Relaxed point defects in PrSrInS4 (Pnma)

Each is one defect in a periodic cell, named by the atoms that it adds and removes. Nearby atoms may have rearranged, and its site needn't be the most stable one. Unless it was free, the lattice is the bulk crystal's, which may come from another functional.

S in place of one Pr atom (In12Pr11S49Sr12, charge -1), loosely relaxed in r2SCAN+rVV10:
84
Lattice="11.6101 0 0 0 11.8966 0 0 0 14.5097" pbc="T T T"
S 1.468 10.692 0.01
S 1.482 3.064 0.084
S 1.561 6.878 0.252
S 4.868 3.025 1.349
S 4.789 6.936 1.39
Sr 6.99 4.957 1.459
In 10.901 6.875 1.52
S 4.739 10.851 1.479
In 10.901 10.891 1.502
Sr 6.88 1.052 1.586
In 10.958 2.92 1.569
Sr 7.006 8.848 1.553
Pr 2.796 8.804 2.11
Pr 3.006 4.777 2.233
S 3.171 11.709 2.574
S 8.683 2.99 2.805
S 8.695 6.915 2.849
S 8.637 10.881 2.784
S 11.607 0.926 2.983
S 0.114 4.916 2.977
S 0.056 8.898 2.972
S 6.097 5.01 4.343
S 6.178 0.99 4.434
S 2.928 6.931 4.354
S 6.127 8.95 4.382
S 3.164 10.768 4.42
S 3.004 3.04 4.508
Pr 9.053 0.967 4.861
Pr 8.927 4.932 4.961
Pr 8.961 8.916 4.966
Sr 1.362 1.011 5.607
In 5.215 3.017 5.657
In 5.179 6.966 5.665
Sr 1.304 4.962 5.769
Sr 1.273 8.858 5.751
In 5.438 10.939 5.832
S 10.825 10.88 5.836
S 10.758 2.96 5.869
S 10.72 6.916 5.917
S 7.438 3.079 7.098
S 7.449 7.026 7.086
S 7.644 10.9 7.124
S 4.222 9.057 7.409
S 4.302 0.986 7.504
S 4.234 5.073 7.519
S 0.994 1.016 8.503
S 0.942 4.979 8.623
S 0.957 8.927 8.603
Sr 10.369 2.99 8.724
Sr 10.38 10.94 8.705
In 6.522 5.007 8.84
Sr 10.377 6.963 8.788
In 6.549 8.941 8.845
In 6.513 1.071 8.899
Pr 2.805 3.004 9.446
Pr 2.805 10.93 9.434
Pr 2.806 6.947 9.48
S 8.731 1.019 10.147
S 5.631 3.036 10.248
S 8.744 4.982 10.155
S 5.652 6.995 10.225
S 8.756 8.956 10.178
S 5.665 10.926 10.215
S 11.356 2.983 11.498
S 11.353 10.956 11.472
S 2.872 1.022 11.591
S 2.887 4.972 11.605
S 11.409 6.933 11.6
S 2.901 8.946 11.58
Pr 8.521 3.002 12.289
Pr 8.513 6.979 12.303
Pr 8.527 10.934 12.304
In 0.588 8.98 12.836
In 0.615 1.014 12.875
In 0.62 4.9 12.935
Sr 4.494 6.959 13.023
Sr 4.457 10.954 13.003
Sr 4.499 2.991 13.056
S 6.667 5.002 13.1
S 6.676 0.993 13.202
S 6.623 8.995 13.214
S 9.98 0.99 14.235
S 9.887 4.993 14.252
S 9.891 8.903 14.274

S in place of one Pr atom (In12Pr11S49Sr12, charge -3), loosely relaxed in r2SCAN+rVV10:
84
Lattice="11.6101 0 0 0 11.8966 0 0 0 14.5097" pbc="T T T"
S 1.459 3.052 0.128
S 1.4 10.645 0.103
S 1.569 6.863 0.294
S 3.928 0.592 1.097
S 4.905 3.396 1.318
S 4.793 10.613 1.324
Sr 7.066 5.086 1.45
S 4.805 7.05 1.452
Sr 7.079 8.894 1.453
Sr 6.655 1.078 1.638
In 10.893 2.961 1.574
In 10.91 6.924 1.556
In 10.874 10.92 1.567
Pr 2.987 4.921 2.273
Pr 2.842 8.94 2.28
S 8.604 3.022 2.807
S 8.59 10.922 2.791
S 8.703 6.968 2.895
S 11.504 0.987 3.014
S 0.067 4.943 3.007
S 0.021 8.923 3.024
S 6.094 5.025 4.365
S 2.912 6.947 4.437
S 6.106 8.915 4.361
S 6.141 0.996 4.482
S 2.994 3.093 4.5
S 2.984 10.782 4.472
Pr 9.01 1 4.861
Pr 8.914 4.955 4.985
Pr 8.919 8.945 4.989
Sr 1.387 0.991 5.528
In 5.192 3.029 5.663
In 5.185 6.969 5.704
In 5.176 10.882 5.68
Sr 1.277 4.968 5.793
Sr 1.278 8.914 5.81
S 10.741 2.977 5.88
S 10.707 6.942 5.94
S 10.749 10.911 5.874
S 7.44 3.048 7.088
S 7.472 6.97 7.09
S 7.456 10.866 7.099
S 4.255 0.976 7.555
S 4.238 5.004 7.571
S 4.237 8.882 7.551
S 0.996 0.98 8.483
Sr 10.398 2.947 8.734
S 0.96 4.957 8.654
S 0.955 8.899 8.66
Sr 10.387 10.916 8.726
In 6.509 0.99 8.843
Sr 10.396 6.929 8.802
In 6.537 8.922 8.848
In 6.521 4.941 8.867
Pr 2.819 2.957 9.462
Pr 2.839 6.925 9.52
Pr 2.815 10.9 9.456
S 8.736 0.984 10.128
S 8.767 4.93 10.137
S 8.772 8.927 10.146
S 5.662 10.904 10.243
S 5.655 2.956 10.266
S 5.71 6.936 10.268
S 11.38 2.951 11.52
S 11.372 10.92 11.509
S 2.857 0.974 11.589
S 2.926 4.92 11.644
S 11.425 6.905 11.633
S 2.91 8.911 11.631
Pr 8.544 2.965 12.299
Pr 8.501 6.931 12.27
Pr 8.545 10.897 12.294
In 0.642 0.987 12.948
In 0.595 8.947 12.899
In 0.65 4.877 12.971
Sr 4.501 10.952 13.037
Sr 4.503 2.868 13.113
S 6.681 4.953 13.09
Sr 4.498 6.919 13.094
S 6.665 8.914 13.106
S 6.765 0.969 13.207
S 9.995 0.956 14.226
S 9.892 4.958 14.284
S 9.848 8.821 14.287

S in place of one Pr atom (In12Pr11S49Sr12, charge -2, atomic moments summing to 0.6 μB), relaxed in r2SCAN+rVV10:
84
Lattice="11.6101 0 0 0 11.8966 0 0 0 14.5097" pbc="T T T"
S 1.497 3.05 0.129
S 1.462 10.694 0.118
S 1.572 6.888 0.284
S 3.789 0.717 1.071
S 4.905 3.164 1.4
S 4.797 7.002 1.417
S 4.816 10.846 1.431
Sr 7.045 5.042 1.479
In 10.915 6.918 1.549
Sr 7.062 8.886 1.471
Sr 6.897 1.059 1.586
In 10.918 2.963 1.577
In 10.895 10.912 1.571
Pr 2.967 4.895 2.293
Pr 2.88 8.953 2.309
S 8.634 3.037 2.831
S 8.61 10.886 2.813
S 8.701 6.953 2.878
S 11.493 0.983 3.021
S 0.103 4.946 2.993
S 0.063 8.914 3.001
S 6.053 5.017 4.34
S 6.057 8.913 4.323
S 6.13 0.996 4.412
S 2.894 6.941 4.416
S 2.974 3.084 4.497
S 2.964 10.79 4.481
Pr 8.99 0.997 4.895
Pr 8.881 4.957 5.013
Pr 8.885 8.934 5.005
Sr 1.361 0.99 5.542
In 5.185 3.004 5.65
In 5.162 6.965 5.7
In 5.175 10.902 5.661
Sr 1.262 4.967 5.796
Sr 1.262 8.91 5.808
S 10.726 2.983 5.888
S 10.691 6.94 5.935
S 10.728 10.897 5.881
S 7.432 3.039 7.069
S 7.451 6.963 7.06
S 7.44 10.864 7.078
S 4.263 0.973 7.535
S 4.234 8.877 7.539
S 4.236 4.996 7.554
S 0.994 0.983 8.491
Sr 10.402 2.951 8.745
S 0.962 4.956 8.656
S 0.957 8.901 8.66
Sr 10.397 10.912 8.74
In 6.505 0.985 8.844
Sr 10.402 6.929 8.806
In 6.527 8.92 8.84
In 6.515 4.938 8.853
Pr 2.817 10.903 9.448
Pr 2.824 2.956 9.451
Pr 2.84 6.927 9.506
S 8.735 0.982 10.127
S 8.757 4.936 10.139
S 8.762 8.923 10.145
S 5.661 10.899 10.245
S 5.66 2.958 10.261
S 5.712 6.934 10.26
S 11.379 2.954 11.533
S 11.382 10.913 11.531
S 2.87 0.975 11.588
S 2.919 4.922 11.637
S 11.416 6.912 11.636
S 2.912 8.919 11.629
Pr 8.544 2.967 12.287
Pr 8.509 6.931 12.276
Pr 8.548 10.894 12.29
In 0.642 0.988 12.931
In 0.623 8.938 12.922
In 0.654 4.89 12.966
Sr 4.503 10.946 13.043
Sr 4.503 2.889 13.085
S 6.676 4.944 13.13
Sr 4.507 6.923 13.051
S 6.664 8.922 13.14
S 6.738 0.972 13.196
S 9.981 0.967 14.248
S 9.908 4.953 14.293
S 9.879 8.864 14.288

S in place of one In atom (In11Pr12S49Sr12, charge +1), loosely relaxed in r2SCAN+rVV10:
84
Lattice="11.6101 0 0 0 11.8966 0 0 0 14.5097" pbc="T T T"
S 1.605 3.131 0.334
S 1.569 6.937 0.326
S 1.605 10.749 0.333
S 4.807 2.967 1.37
S 4.819 6.938 1.366
S 4.807 10.908 1.367
Sr 6.965 4.942 1.5
Sr 6.966 8.934 1.499
Sr 6.901 0.989 1.584
In 10.988 3.099 1.627
In 10.904 6.935 1.614
In 10.99 10.77 1.629
Pr 2.942 0.988 2.183
Pr 3.006 4.957 2.289
Pr 3.005 8.917 2.288
S 8.692 2.961 2.776
S 8.648 6.938 2.804
S 8.694 10.915 2.776
S 0.09 0.987 2.867
S 0.11 5.017 3.067
S 0.11 8.853 3.067
S 5.981 4.955 4.313
S 5.98 8.922 4.31
S 5.987 0.989 4.362
S 2.879 2.961 4.396
S 2.878 10.917 4.394
S 2.881 6.939 4.454
Pr 8.841 0.989 4.972
Pr 8.863 4.958 4.975
Pr 8.86 8.917 4.976
Sr 1.208 0.99 5.695
In 5.13 2.99 5.693
In 5.137 6.94 5.687
In 5.128 10.885 5.691
S 10.677 2.967 5.835
Sr 1.257 4.946 5.827
Sr 1.258 8.93 5.828
S 10.676 10.907 5.833
S 10.666 6.938 5.936
S 7.437 3.002 7.019
S 7.396 6.941 7.035
S 7.436 10.88 7.02
S 4.248 0.987 7.504
S 4.204 4.939 7.497
S 4.201 8.935 7.497
S 0.969 0.99 8.549
Sr 10.37 2.954 8.672
S 0.939 4.916 8.706
S 0.937 8.963 8.709
Sr 10.369 10.923 8.67
In 6.501 0.99 8.808
In 6.521 4.959 8.811
Sr 10.438 6.938 8.799
In 6.523 8.911 8.807
Pr 2.843 2.936 9.474
Pr 2.782 6.94 9.522
Pr 2.843 10.94 9.474
S 8.741 0.989 10.07
S 8.799 4.961 10.124
S 8.801 8.917 10.123
S 5.72 2.988 10.233
S 5.659 6.937 10.195
S 5.725 10.889 10.226
S 2.939 0.989 11.545
S 11.518 2.722 11.544
S 11.518 11.161 11.546
S 11.504 6.941 11.638
S 2.901 4.939 11.673
S 2.896 8.937 11.675
Pr 8.489 2.979 12.186
Pr 8.49 10.898 12.19
Pr 8.611 6.942 12.284
S 0.297 0.991 12.667
Sr 4.541 2.946 13.006
Sr 4.596 6.939 12.999
Sr 4.544 10.93 13.002
In 0.778 4.992 13.105
S 6.741 4.968 13.145
In 0.773 8.889 13.108
S 6.739 8.908 13.146
S 6.774 0.99 13.221
S 10.041 0.993 13.808
S 10.042 4.893 14.223
S 10.034 8.992 14.215

Sr in place of one S atom (In12Pr12S47Sr13, charge +2), loosely relaxed in r2SCAN+rVV10:
84
Lattice="11.6101 0 0 0 11.8966 0 0 0 14.5097" pbc="T T T"
S 1.607 2.903 0.204
S 1.595 10.836 0.213
S 1.595 6.871 0.259
Sr 7.232 0.865 1.128
S 4.853 6.885 1.337
S 4.954 2.811 1.388
S 4.916 10.999 1.446
In 10.928 2.9 1.507
Sr 7.037 4.95 1.462
Sr 6.953 8.869 1.535
In 10.921 10.775 1.517
In 11.018 6.911 1.606
Pr 2.838 0.945 2.022
Pr 2.977 4.899 2.181
Pr 3.025 8.883 2.189
S 8.748 6.924 2.726
S 8.649 10.847 2.78
S 0.086 0.891 2.934
S 8.52 2.821 2.85
S 0.077 4.838 2.96
S 0.182 8.914 3.001
Sr 5.759 2.241 4.201
S 2.898 2.849 4.178
S 2.906 6.918 4.202
S 6.199 5.048 4.302
S 6.023 8.964 4.344
S 2.983 10.963 4.337
Pr 9.389 0.869 4.758
Pr 9.053 4.907 4.859
Pr 8.987 8.815 4.871
In 5.232 6.943 5.593
Sr 1.393 4.916 5.74
S 10.842 2.893 5.818
S 10.794 6.878 5.803
Sr 1.41 8.833 5.82
Sr 1.426 0.954 5.885
In 4.962 10.688 5.87
S 10.748 10.731 5.945
S 6.981 0.218 6.325
In 5.006 3.443 6.891
S 7.53 7.534 7.107
S 7.86 3.908 7.234
S 3.857 5.725 7.33
S 4.101 9.12 7.563
S 3.813 0.831 7.81
S 0.867 4.838 8.609
Sr 10.259 6.852 8.635
S 0.711 0.865 8.701
Sr 10.269 2.94 8.672
S 0.836 8.814 8.659
In 6.279 0.903 8.84
Sr 10.297 10.784 8.776
In 6.392 8.779 8.965
In 6.802 5.039 9.166
Pr 2.575 6.843 9.631
Pr 2.607 10.818 9.597
Pr 2.45 2.807 9.689
S 5.415 3.045 9.896
S 8.599 0.96 9.991
S 5.524 6.842 10.225
S 8.714 8.797 10.215
S 5.685 10.8 10.224
S 8.948 4.952 10.4
S 11.511 2.862 11.527
S 11.504 6.871 11.527
S 11.443 10.838 11.547
S 2.956 0.888 11.749
S 2.91 4.875 11.738
S 2.948 8.851 11.733
Pr 8.549 10.832 12.162
Pr 8.689 2.896 12.307
Pr 8.703 6.918 12.43
In 0.691 0.889 12.921
S 6.717 0.966 12.902
In 0.662 4.889 12.928
In 0.682 8.843 12.907
Sr 4.629 2.929 12.974
Sr 4.624 6.861 13.013
S 6.793 4.869 13.107
Sr 4.603 10.818 13.056
S 6.776 8.877 13.195
S 9.998 0.949 14.266
S 10.034 4.823 14.285
S 10.066 8.888 14.266

Sr in place of one S atom (In12Pr12S47Sr13, charge +4), relaxed in r2SCAN+rVV10:
84
Lattice="11.6101 0 0 0 11.8966 0 0 0 14.5097" pbc="T T T"
S 1.583 3.013 0.233
S 1.591 10.857 0.237
S 1.585 6.937 0.294
Sr 7.378 0.989 1.041
S 4.865 6.936 1.422
S 4.932 2.763 1.476
Sr 7.019 4.951 1.513
Sr 7.019 8.926 1.512
S 4.936 11.115 1.476
In 10.866 3.006 1.565
In 10.953 6.94 1.647
In 10.87 10.87 1.567
Pr 2.668 0.989 1.89
Pr 3.042 4.939 2.246
Pr 3.051 8.938 2.251
S 8.54 2.893 2.899
S 8.676 6.94 2.861
S 8.542 10.983 2.899
S 0.029 0.989 3
S 0.134 4.907 2.994
S 0.141 8.968 2.996
Sr 5.513 0.993 3.923
S 5.948 4.952 4.33
S 5.936 8.932 4.318
S 3.057 2.878 4.357
S 2.876 6.937 4.363
S 3.057 11.008 4.356
Pr 9.191 0.988 4.966
Pr 8.87 4.938 4.991
Pr 8.864 8.937 4.993
In 5.122 6.945 5.646
Sr 1.35 0.991 5.794
Sr 1.28 4.97 5.783
Sr 1.281 8.906 5.785
S 10.783 3.017 5.901
S 10.666 6.939 5.874
S 10.781 10.857 5.903
In 4.977 3.374 6.076
In 4.972 10.505 6.074
S 7.386 2.783 6.664
S 7.379 11.104 6.654
S 7.302 6.95 7.131
S 4.311 0.996 7.175
S 4.109 5.092 7.595
S 4.101 8.791 7.593
S 0.991 0.993 8.638
S 0.902 4.962 8.65
In 6.544 0.998 8.679
Sr 10.405 2.974 8.738
Sr 10.352 6.939 8.723
S 0.9 8.915 8.653
Sr 10.408 10.904 8.741
In 6.43 5.089 8.997
In 6.427 8.791 8.999
Pr 2.68 3.01 9.63
Pr 2.673 10.868 9.634
Pr 2.603 6.938 9.694
S 8.733 0.988 10.012
S 5.595 2.96 10.048
S 5.593 10.925 10.037
S 8.713 4.969 10.092
S 8.713 8.91 10.093
S 5.501 6.939 10.354
S 11.484 3.002 11.531
S 11.491 10.883 11.534
S 11.459 6.944 11.563
S 2.968 0.991 11.714
S 2.909 4.939 11.767
S 2.908 8.935 11.767
Pr 8.616 2.993 12.179
Pr 8.623 10.883 12.185
Pr 8.598 6.94 12.309
In 0.679 0.998 12.831
S 6.756 0.988 12.859
Sr 4.637 2.973 13.03
In 0.649 4.985 12.983
In 0.654 8.9 12.989
Sr 4.637 10.903 13.029
Sr 4.567 6.938 13.102
S 6.769 4.932 13.15
S 6.771 8.946 13.152
S 10.054 0.993 14.25
S 10.002 4.928 14.304
S 10.004 8.955 14.308

Sr in place of one S atom (In12Pr12S47Sr13, charge -2), loosely relaxed in r2SCAN+rVV10:
84
Lattice="11.6101 0 0 0 11.8966 0 0 0 14.5097" pbc="T T T"
S 1.541 2.993 0.257
S 1.517 6.938 0.313
S 1.544 10.877 0.262
S 4.82 2.95 1.255
S 4.807 6.937 1.342
S 4.828 10.924 1.275
Sr 7.01 0.988 1.421
Sr 6.928 4.96 1.546
Sr 6.935 8.908 1.539
In 10.934 3.073 1.559
In 10.93 10.805 1.559
In 10.94 6.944 1.687
Pr 2.936 0.991 2.128
Pr 2.988 4.928 2.237
Pr 2.991 8.951 2.244
S 8.701 3.024 2.713
S 8.696 10.844 2.718
S 8.667 6.936 2.774
S 0.021 0.988 2.855
S 0.149 4.973 3.024
S 0.155 8.913 3.027
S 6.392 1.001 4.22
S 2.819 2.93 4.205
S 2.831 10.957 4.222
S 5.976 4.972 4.322
S 2.86 6.944 4.339
S 5.982 8.875 4.312
Pr 9.076 0.987 4.723
Pr 8.877 4.976 4.978
Pr 8.883 8.894 4.988
Sr 1.135 0.994 5.493
In 5.31 2.922 5.693
In 5.35 10.939 5.655
S 10.748 2.982 5.822
Sr 1.348 4.935 5.823
In 5.053 6.932 5.751
Sr 1.351 8.946 5.834
S 10.756 10.892 5.819
S 10.72 6.933 5.874
S 7.346 6.956 7.037
S 7.82 3.514 7.152
S 7.83 10.384 7.15
S 3.951 5.189 7.561
S 3.916 8.807 7.622
Sr 4.157 0.923 7.795
S 1.279 0.983 8.397
In 7.043 1.005 8.615
Sr 10.313 3.022 8.683
S 0.747 5.042 8.678
Sr 10.085 6.932 8.684
S 0.734 8.819 8.689
Sr 10.324 10.856 8.682
In 6.354 4.93 8.762
In 6.354 8.967 8.764
Pr 2.688 6.94 9.535
S 5.231 2.909 9.933
Pr 2.412 3.168 9.873
Pr 2.429 10.681 9.873
S 5.267 10.976 9.986
S 8.662 4.901 10.248
S 5.635 6.944 10.195
S 8.67 8.968 10.243
S 9.004 0.989 10.286
S 11.546 2.993 11.537
S 11.434 6.933 11.523
S 11.552 10.874 11.536
S 2.875 0.985 11.8
S 2.912 5.056 11.863
S 2.91 8.813 11.874
Pr 8.609 6.939 12.274
Pr 8.723 10.885 12.347
Pr 8.728 2.987 12.357
Sr 4.706 2.97 12.883
Sr 4.697 10.905 12.907
In 0.671 0.983 13.026
S 6.817 0.991 13.028
In 0.644 5.026 13.002
Sr 4.73 6.934 13.01
In 0.64 8.842 13.006
S 6.801 4.918 13.175
S 6.796 8.957 13.171
S 10.015 0.981 14.21
S 10.013 4.952 14.255
S 10.007 8.921 14.259

Sr in place of one S atom (In12Pr12S47Sr13, charge -4), loosely relaxed in r2SCAN+rVV10:
84
Lattice="11.6101 0 0 0 11.8966 0 0 0 14.5097" pbc="T T T"
S 1.517 3.026 0.292
S 1.487 6.939 0.321
S 1.534 10.859 0.288
S 4.821 2.938 1.162
S 4.846 6.94 1.288
Sr 7.041 0.986 1.436
S 4.874 10.91 1.365
Sr 6.964 4.938 1.486
Sr 6.993 8.904 1.53
In 10.948 3.082 1.599
In 10.9 10.834 1.612
In 10.929 6.971 1.704
Pr 2.956 0.998 2.117
Pr 3.011 4.938 2.194
Pr 2.971 8.938 2.199
S 8.719 3.005 2.707
S 8.664 6.917 2.782
S 8.68 10.858 2.786
S 0.066 0.996 2.886
S 0.145 4.999 3.035
S 0.134 8.932 3.058
S 2.865 2.94 4.128
S 6.354 1.005 4.194
S 6.035 4.759 4.233
S 2.925 6.987 4.209
S 2.833 10.925 4.184
S 6.049 8.847 4.299
Pr 9.108 1.064 4.806
Pr 9.037 4.956 4.934
Pr 8.959 8.875 5.009
Sr 1.258 0.993 5.533
In 5.323 6.769 5.504
In 5.346 10.948 5.577
In 5.257 2.803 5.814
S 10.997 3.027 5.754
Sr 1.464 4.998 5.795
S 10.882 6.96 5.847
Sr 1.45 8.935 5.905
S 10.788 10.926 5.864
S 8.034 2.943 6.739
S 7.682 6.79 6.703
S 7.766 10.323 7.21
S 3.874 5.773 7.296
S 3.767 9.318 7.918
Sr 4.119 0.599 7.981
S 1.208 0.929 8.453
In 7.013 1.129 8.541
Sr 10.337 3.005 8.6
In 6.298 4.906 8.559
Sr 10.1 6.915 8.641
S 0.809 5.027 8.658
Sr 10.285 10.853 8.697
S 0.675 8.821 8.752
In 6.231 9.186 8.968
Pr 2.712 6.981 9.53
S 4.931 2.879 9.843
Pr 2.244 3.072 9.982
Pr 2.346 10.673 10.036
S 8.733 4.865 10.238
S 5.606 7.056 10.154
S 8.655 8.962 10.244
S 8.964 1.019 10.258
S 5.304 11.095 10.292
S 11.387 6.924 11.548
S 11.474 2.965 11.612
S 11.447 10.864 11.585
S 2.799 0.971 11.939
S 2.866 5.076 11.877
S 2.859 8.806 11.98
Pr 8.58 6.922 12.209
Pr 8.711 2.993 12.342
Pr 8.627 10.9 12.318
Sr 4.705 2.978 12.785
In 0.608 5.026 13.024
Sr 4.74 6.933 12.957
In 0.565 8.831 13.032
In 0.594 0.951 13.103
S 6.781 1.022 13.062
S 6.782 4.921 13.115
Sr 4.62 10.907 13.064
S 6.763 8.965 13.181
S 9.939 0.931 14.263
S 9.968 4.949 14.275
S 9.946 8.927 14.293

Sr in place of one S atom (In12Pr12S47Sr13, charge +3, atomic moments summing to 0.6 μB), relaxed in r2SCAN+rVV10:
84
Lattice="11.6101 0 0 0 11.8966 0 0 0 14.5097" pbc="T T T"
S 1.607 2.907 0.209
S 1.583 10.835 0.217
S 1.59 6.879 0.263
Sr 7.228 0.858 1.127
S 4.852 6.872 1.348
S 4.951 2.794 1.403
S 4.914 10.979 1.437
In 10.924 2.903 1.515
Sr 7.02 4.931 1.469
Sr 6.975 8.851 1.495
In 10.913 10.773 1.521
In 11.004 6.9 1.61
Pr 2.835 0.934 2.011
Pr 2.973 4.89 2.188
Pr 3.02 8.873 2.177
S 8.73 6.894 2.743
S 8.641 10.831 2.779
S 0.087 0.889 2.938
S 8.502 2.815 2.869
S 0.067 4.835 2.968
S 0.167 8.902 3.005
Sr 5.712 2.183 4.224
S 2.896 2.853 4.199
S 2.903 6.916 4.224
S 6.146 4.976 4.336
S 6.062 8.899 4.309
S 3 10.962 4.332
Pr 9.382 0.851 4.748
Pr 9.007 4.896 4.881
Pr 8.996 8.793 4.871
In 5.215 6.914 5.571
Sr 1.367 4.905 5.74
S 10.794 2.905 5.843
S 10.773 6.85 5.829
Sr 1.389 8.839 5.804
In 5.01 10.612 5.785
Sr 1.401 0.959 5.855
S 10.741 10.724 5.954
S 6.981 0.157 6.333
In 5.01 3.448 7.015
S 7.494 7.415 7.114
S 7.654 3.71 7.233
S 3.884 5.64 7.333
S 4.106 9.122 7.524
S 3.871 1.082 7.692
S 0.856 4.86 8.616
S 0.754 0.877 8.684
Sr 10.276 2.937 8.677
Sr 10.305 6.91 8.668
S 0.88 8.847 8.655
Sr 10.333 10.802 8.789
In 6.366 0.942 8.853
In 6.401 8.785 8.947
In 6.826 5.088 9.181
Pr 2.659 10.854 9.564
Pr 2.44 2.847 9.716
Pr 2.567 6.852 9.653
S 5.422 3.079 9.9
S 8.641 0.964 10.017
S 5.64 10.837 10.149
S 5.507 6.867 10.222
S 8.701 8.831 10.194
S 8.969 4.966 10.363
S 11.513 2.874 11.529
S 11.521 6.887 11.533
S 11.455 10.846 11.555
S 2.968 0.902 11.74
S 2.953 8.883 11.712
S 2.911 4.898 11.758
Pr 8.589 10.843 12.195
Pr 8.701 2.917 12.32
Pr 8.709 6.931 12.421
In 0.702 0.898 12.92
S 6.734 0.979 12.89
In 0.664 4.896 12.946
In 0.694 8.856 12.921
Sr 4.634 2.942 12.987
Sr 4.622 6.886 13.022
Sr 4.622 10.835 13.038
S 6.8 4.89 13.099
S 6.779 8.892 13.155
S 10.006 0.959 14.277
S 10.035 4.836 14.287
S 10.054 8.884 14.27

Sr in place of one S atom (In12Pr12S47Sr13, charge -1, atomic moments summing to 0.6 μB), relaxed in r2SCAN+rVV10:
84
Lattice="11.6101 0 0 0 11.8966 0 0 0 14.5097" pbc="T T T"
S 1.524 2.97 0.277
S 1.492 6.928 0.32
S 1.543 10.841 0.266
S 4.812 2.927 1.253
S 4.824 6.891 1.326
S 4.858 10.866 1.339
Sr 7.032 8.868 1.415
Sr 6.992 0.959 1.467
Sr 6.946 4.901 1.543
In 10.911 2.988 1.582
In 10.905 10.792 1.587
In 10.947 6.89 1.714
Pr 2.951 0.971 2.118
Pr 2.953 4.909 2.184
Pr 2.986 8.889 2.205
S 8.686 2.928 2.789
S 8.667 6.897 2.781
S 8.658 10.831 2.794
S 0.059 0.93 2.869
S 0.137 8.889 3.036
S 0.108 4.904 3.05
S 6.028 8.646 4.124
S 2.792 2.928 4.167
S 6.181 1.038 4.267
S 6.026 4.809 4.333
S 2.881 6.92 4.31
S 2.895 10.913 4.279
Pr 8.919 0.877 4.906
Pr 8.937 4.907 4.94
Pr 8.926 8.846 4.988
In 5.415 10.727 5.17
Sr 1.148 0.975 5.502
In 5.164 6.771 5.603
Sr 1.344 4.899 5.806
S 10.786 10.837 5.827
S 10.696 2.875 5.872
In 5.048 2.972 5.89
S 10.732 6.882 5.89
Sr 1.371 8.901 5.868
S 7.659 10.682 6.872
S 7.34 7.184 7.062
S 7.802 3.668 7.206
S 4.014 5.464 7.443
Sr 4.348 0.348 7.632
S 3.855 9.208 7.721
S 1.439 0.928 8.375
In 6.989 1.337 8.714
Sr 10.347 3.076 8.725
S 0.845 5.021 8.671
Sr 10.147 6.919 8.707
S 0.723 8.837 8.721
In 6.345 9.068 8.747
Sr 10.299 10.901 8.66
In 6.374 5.082 8.794
Pr 2.709 6.995 9.544
Pr 2.473 3.094 9.849
Pr 2.453 10.671 9.95
S 5.248 3.063 9.954
S 8.641 9.002 10.134
S 5.381 11.026 10.121
S 5.619 7.034 10.202
S 9 1.053 10.285
S 8.672 4.944 10.271
S 11.561 2.992 11.536
S 11.515 10.905 11.533
S 11.414 6.955 11.561
S 2.878 0.998 11.842
S 2.892 5.063 11.839
S 2.902 8.807 11.933
Pr 8.6 6.974 12.26
Pr 8.67 10.92 12.296
Pr 8.749 3.015 12.393
Sr 4.711 3.006 12.893
In 0.655 0.988 13.036
In 0.639 5.018 12.998
Sr 4.726 6.92 13.006
In 0.609 8.884 13.016
Sr 4.672 10.926 12.985
S 6.819 1.033 13.081
S 6.765 8.975 13.094
S 6.818 4.95 13.177
S 10.008 0.971 14.237
S 10.019 4.944 14.294
S 9.958 8.963 14.271

Sr in place of one S atom (In12Pr12S47Sr13, charge -3, atomic moments summing to 0.6 μB), loosely relaxed in r2SCAN+rVV10:
84
Lattice="11.6101 0 0 0 11.8966 0 0 0 14.5097" pbc="T T T"
S 1.51 3.023 0.274
S 1.487 6.94 0.318
S 1.537 10.868 0.276
S 4.812 2.947 1.163
S 4.842 6.945 1.312
Sr 7.033 0.994 1.436
S 4.867 10.913 1.363
Sr 6.967 4.942 1.488
Sr 6.993 8.915 1.53
In 10.934 3.072 1.594
In 10.901 10.837 1.605
In 10.924 6.963 1.707
Pr 2.945 1.001 2.11
Pr 2.996 4.943 2.186
Pr 2.972 8.947 2.209
S 8.71 3.006 2.732
S 8.657 6.925 2.796
S 8.682 10.875 2.799
S 0.053 0.997 2.883
S 0.14 4.992 3.031
S 0.134 8.933 3.051
S 2.829 2.951 4.121
S 6.338 0.995 4.203
S 6.024 4.76 4.235
S 2.837 10.941 4.199
S 2.91 6.989 4.254
S 6.062 8.831 4.312
Pr 9.044 1.069 4.842
Pr 8.986 4.969 4.96
Pr 8.955 8.886 5.006
Sr 1.224 1.006 5.522
In 5.275 6.764 5.495
In 5.349 10.92 5.589
In 5.184 2.794 5.766
S 10.911 3.023 5.78
Sr 1.45 4.983 5.798
S 10.844 6.956 5.852
Sr 1.414 8.963 5.884
S 10.765 10.943 5.856
S 7.585 6.748 6.845
S 7.917 3.137 6.903
S 7.791 10.315 7.194
S 4.015 5.597 7.344
Sr 4.135 0.61 7.947
S 3.792 9.239 7.895
S 1.237 0.941 8.439
In 7.031 1.092 8.562
Sr 10.341 3.005 8.626
S 0.818 5.023 8.649
In 6.372 4.986 8.631
Sr 10.113 6.92 8.652
S 0.7 8.805 8.736
Sr 10.309 10.845 8.699
In 6.256 9.163 8.933
Pr 2.728 6.958 9.517
S 5.079 2.977 9.781
Pr 2.31 3.092 9.944
Pr 2.371 10.662 10.005
S 8.653 4.867 10.174
S 5.648 7.02 10.16
S 8.66 8.961 10.238
S 8.981 1.007 10.26
S 5.309 11.076 10.261
S 11.384 6.912 11.543
S 11.492 2.984 11.571
S 11.473 10.863 11.578
S 2.83 0.983 11.888
S 2.879 5.067 11.866
S 2.869 8.786 11.947
Pr 8.575 6.934 12.221
Pr 8.712 2.984 12.339
Pr 8.644 10.894 12.322
Sr 4.721 2.977 12.787
In 0.615 5.02 13.024
Sr 4.731 6.924 12.984
In 0.575 8.827 13.025
In 0.612 0.97 13.08
S 6.788 1.015 13.053
S 6.786 4.921 13.11
Sr 4.622 10.901 13.051
S 6.763 8.959 13.175
S 9.946 0.951 14.248
S 9.964 4.946 14.265
S 9.951 8.923 14.289
